Relaxed structures: Hf5N4

Films of Hf5N4 with (10-11) faces were cut to different thicknesses. Each has the bulk's composition, and bare surfaces. The in-plane lattice was held at the bulk's, and all atoms relaxed.

The (10-11) surface of Hf5N4 (R-3m), 5.5 Å film, relaxed in r2SCAN:
18
Lattice="3.1897 0 0 -1.5949 13.1632 0 0 0 17.9377" pbc="T T F"
Hf 1.595 10.775 6.399
N 0 9.346 6.825
N 0 1.295 7.146
Hf 1.595 7.91 7.446
Hf 1.595 0.125 7.539
Hf 0 5.274 7.859
N 1.595 11.641 8.284
N 1.595 3.882 8.399
Hf 0 2.41 8.864
Hf 0 10.172 9.074
N 1.595 8.7 9.538
N 1.595 0.941 9.654
Hf 0 7.308 10.079
Hf 1.595 12.457 10.399
Hf 1.595 4.672 10.492
N 0 11.287 10.792
N 0 3.236 11.112
Hf 1.595 1.807 11.538

The (10-11) surface of Hf5N4 (R-3m), 5.5 Å film, relaxed in PBEsol:
18
Lattice="3.1727 0 0 -1.5864 13.067 0 0 0 17.9377" pbc="T T F"
Hf 1.586 10.697 6.401
N 0 9.269 6.812
N 0 1.306 7.153
Hf 1.586 7.868 7.436
Hf 1.586 0.137 7.576
Hf 0 5.233 7.869
N 1.586 11.568 8.28
N 1.586 3.867 8.403
Hf 0 2.401 8.891
Hf 0 10.089 9.046
N 1.586 8.623 9.535
N 1.586 0.922 9.657
Hf 0 7.257 10.069
Hf 1.586 12.353 10.362
Hf 1.586 4.622 10.502
N 0 11.184 10.785
N 0 3.221 11.126
Hf 1.586 1.793 11.537

The (10-11) surface of Hf5N4 (R-3m), 8.2 Å film, relaxed in r2SCAN:
27
Lattice="3.1897 0 0 -1.5949 13.1632 0 0 0 20.678" pbc="T T F"
Hf 1.595 10.954 6.35
N 0 9.523 6.753
N 0 1.506 7.193
Hf 1.595 0.316 7.487
Hf 1.595 8.161 7.479
Hf 0 5.409 7.881
N 1.595 11.869 8.3
N 1.595 4.053 8.446
Hf 0 10.393 8.905
Hf 0 2.585 8.956
N 1.595 8.985 9.585
N 1.595 1.049 9.677
Hf 0 7.473 10.111
Hf 1.595 12.776 10.339
Hf 1.595 4.915 10.567
N 0 11.339 11.001
N 0 3.403 11.093
Hf 1.595 9.803 11.722
Hf 1.595 1.995 11.773
N 0 8.335 12.232
N 0 0.52 12.378
Hf 1.595 6.979 12.797
Hf 0 4.227 13.199
Hf 0 12.072 13.191
N 1.595 10.882 13.485
N 1.595 2.865 13.925
Hf 0 1.434 14.328

The (10-11) surface of Hf5N4 (R-3m), 8.2 Å film, relaxed in PBEsol:
27
Lattice="3.1727 0 0 -1.5864 13.067 0 0 0 20.678" pbc="T T F"
Hf 1.586 10.877 6.369
N 0 9.447 6.78
N 0 1.517 7.204
Hf 1.586 0.327 7.533
Hf 1.586 8.105 7.492
Hf 0 5.363 7.888
N 1.586 11.789 8.296
N 1.586 4.035 8.458
Hf 0 10.328 8.92
Hf 0 2.57 8.988
N 1.586 8.903 9.571
N 1.586 1.049 9.671
Hf 0 7.421 10.113
Hf 1.586 12.682 10.339
Hf 1.586 4.877 10.565
N 0 11.248 11.007
N 0 3.394 11.107
Hf 1.586 9.727 11.69
Hf 1.586 1.97 11.758
N 0 8.263 12.22
N 0 0.509 12.382
Hf 1.586 6.935 12.79
Hf 0 11.971 13.145
Hf 0 4.192 13.186
N 1.586 10.78 13.474
N 1.586 2.85 13.898
Hf 0 1.421 14.309

The (10-11) surface of Hf5N4 (R-3m), 11.0 Å film, relaxed in r2SCAN:
36
Lattice="3.1897 0 0 -1.5949 13.1632 0 0 0 23.4182" pbc="T T F"
Hf 1.595 11.137 6.354
N 0 9.701 6.763
N 0 1.709 7.188
Hf 1.595 0.514 7.467
Hf 1.595 8.356 7.503
Hf 0 5.608 7.898
N 1.595 12.077 8.263
N 1.595 4.234 8.462
Hf 0 2.771 8.948
Hf 0 10.604 8.918
N 1.595 9.161 9.563
N 1.595 1.241 9.69
Hf 0 7.66 10.147
Hf 1.595 12.943 10.278
Hf 1.595 5.076 10.584
N 0 11.525 11.032
N 0 3.555 11.129
Hf 1.595 10.005 11.594
Hf 1.595 2.189 11.824
N 0 8.64 12.289
N 0 0.669 12.387
Hf 1.595 7.119 12.835
Hf 0 12.415 13.14
Hf 0 4.535 13.271
N 1.595 10.954 13.728
N 1.595 3.033 13.856
Hf 0 1.59 14.5
Hf 0 9.423 14.47
N 1.595 7.961 14.956
N 1.595 0.118 15.155
Hf 0 6.587 15.52
Hf 1.595 3.839 15.916
Hf 1.595 11.681 15.952
N 0 10.485 16.23
N 0 2.494 16.655
Hf 1.595 1.058 17.064

The (10-11) surface of Hf5N4 (R-3m), 11.0 Å film, relaxed in PBEsol:
36
Lattice="3.1727 0 0 -1.5864 13.067 0 0 0 23.4182" pbc="T T F"
Hf 1.586 11.067 6.382
N 0 9.631 6.79
N 0 1.721 7.208
Hf 1.586 0.529 7.53
Hf 1.586 8.307 7.521
Hf 0 5.561 7.916
N 1.586 11.997 8.277
N 1.586 4.221 8.468
Hf 0 10.537 8.939
Hf 0 2.759 8.992
N 1.586 9.086 9.564
N 1.586 1.243 9.695
Hf 0 7.619 10.156
Hf 1.586 12.856 10.293
Hf 1.586 5.031 10.589
N 0 11.439 11.03
N 0 3.557 11.147
Hf 1.586 9.933 11.601
Hf 1.586 2.173 11.817
N 0 8.549 12.271
N 0 0.666 12.388
Hf 1.586 7.075 12.829
Hf 0 12.316 13.125
Hf 0 4.487 13.262
N 1.586 10.863 13.723
N 1.586 3.019 13.854
Hf 0 9.346 14.426
Hf 0 1.569 14.479
N 1.586 7.884 14.95
N 1.586 0.109 15.141
Hf 0 6.545 15.502
Hf 1.586 3.798 15.897
Hf 1.586 11.576 15.889
N 0 10.384 16.211
N 0 2.475 16.628
Hf 1.586 1.039 17.036
